Relaxed surfaces of KAu3Sn3 (Pmmn)

Miller indices refer to the conventional cell with roughly a = 4.7 Å, b = 7.7 Å, c = 9.3 Å. A slab's termination, or an adsorbate's site, needn't be the most stable one. Unless it was free, the lattice is the bulk crystal's, which may come from another functional.

A (001) slab (12 Au, 4 K and 12 Sn atoms), relaxed in r2SCAN with the first 15 atoms held:
28
Lattice="7.7562 0 0 0 9.3403 0 0 0 24.9647" pbc="T T F"
K 1.939 8.173 6.603
Sn 4.295 1.203 7.866
Sn 7.34 1.203 7.866
Sn 4.295 5.802 7.866
Sn 7.34 5.802 7.866
Au 5.817 3.503 8.598
Au 5.817 8.173 8.593
Au 1.939 1.168 9.712
Au 1.939 5.838 9.712
Sn 0.36 3.503 10.155
Sn 3.518 3.503 10.155
Sn 0.36 8.173 10.155
Sn 3.518 8.173 10.155
K 5.817 1.168 11.498
K 5.817 5.838 11.498
Sn 1.939 1.155 12.733
Sn 1.939 5.851 12.733
Au 0.254 3.503 12.94
Au 3.624 3.503 12.94
Au 0.281 8.173 12.956
Au 3.597 8.173 12.956
Au 4.357 1.176 14.324
Au 7.277 1.176 14.324
Au 4.357 5.829 14.324
Au 7.277 5.829 14.324
Sn 5.817 8.173 14.856
Sn 5.817 3.503 14.969
K 1.939 3.503 15.916

A (001) slab (12 Au, 4 K and 12 Sn atoms), relaxed in r2SCAN with the first 19 atoms held:
28
Lattice="7.7562 0 0 0 9.3403 0 0 0 24.9647" pbc="T T F"
K 1.939 3.503 6.572
Sn 5.817 3.503 7.53
Sn 5.817 8.173 7.631
Au 4.349 1.176 8.159
Au 7.286 1.176 8.159
Au 4.349 5.829 8.159
Au 7.286 5.829 8.159
Au 0.28 3.503 9.542
Au 3.598 3.503 9.542
Au 0.28 8.173 9.542
Au 3.598 8.173 9.542
Sn 1.939 1.168 9.794
Sn 1.939 5.838 9.794
K 5.817 1.168 10.967
K 5.817 5.838 10.967
Sn 0.36 3.503 12.31
Sn 3.518 3.503 12.31
Sn 0.36 8.173 12.31
Sn 3.518 8.173 12.31
Au 1.939 1.169 12.772
Au 1.939 5.836 12.772
Au 5.817 3.503 13.864
Au 5.817 8.173 13.868
Sn 4.297 1.203 14.601
Sn 7.337 1.203 14.601
Sn 4.297 5.803 14.601
Sn 7.337 5.803 14.601
K 1.939 8.173 15.869

A (001) slab with H added as an adsorbate (12 Au, 1 H, 4 K and 12 Sn atoms), relaxed in r2SCAN with the first 15 atoms held:
29
Lattice="7.7562 0 0 0 9.3403 0 0 0 24.9647" pbc="T T F"
K 1.939 8.173 6.603
Sn 4.295 1.203 7.866
Sn 7.34 1.203 7.866
Sn 4.295 5.802 7.866
Sn 7.34 5.802 7.866
Au 5.817 3.503 8.598
Au 5.817 8.173 8.593
Au 1.939 1.168 9.712
Au 1.939 5.838 9.712
Sn 0.36 3.503 10.155
Sn 3.518 3.503 10.155
Sn 0.36 8.173 10.155
Sn 3.518 8.173 10.155
K 5.817 1.168 11.498
K 5.817 5.838 11.498
Sn 1.942 1.16 12.713
Sn 1.942 5.845 12.713
Au 0.292 3.503 12.945
Au 3.594 3.503 12.946
Au 0.34 8.173 12.984
Au 3.546 8.173 12.983
Au 4.371 1.184 14.282
Au 7.27 1.185 14.279
Au 4.371 5.821 14.282
Au 7.27 5.82 14.279
Sn 5.821 8.173 14.829
Sn 5.821 3.503 15.001
K 1.944 3.503 15.908
H 5.822 8.173 16.576

A (001) slab with H added as an adsorbate (12 Au, 1 H, 4 K and 12 Sn atoms), relaxed in r2SCAN with the first 19 atoms held:
29
Lattice="7.7562 0 0 0 9.3403 0 0 0 24.9647" pbc="T T F"
K 1.939 3.503 6.572
Sn 5.817 3.503 7.53
Sn 5.817 8.173 7.631
Au 4.349 1.176 8.159
Au 7.286 1.176 8.159
Au 4.349 5.829 8.159
Au 7.286 5.829 8.159
Au 0.28 3.503 9.542
Au 3.598 3.503 9.542
Au 0.28 8.173 9.542
Au 3.598 8.173 9.542
Sn 1.939 1.168 9.794
Sn 1.939 5.838 9.794
K 5.817 1.168 10.967
K 5.817 5.838 10.967
Sn 0.36 3.503 12.31
Sn 3.518 3.503 12.31
Sn 0.36 8.173 12.31
Sn 3.518 8.173 12.31
Au 1.948 1.168 12.757
Au 1.943 5.836 12.81
Au 5.78 3.539 13.937
Au 5.782 8.115 13.926
Sn 7.244 1.17 14.347
Sn 4.188 1.223 14.648
Sn 7.355 5.787 14.626
Sn 4.253 5.803 14.653
K 1.856 8.199 15.916
H 0.127 1.079 15.996
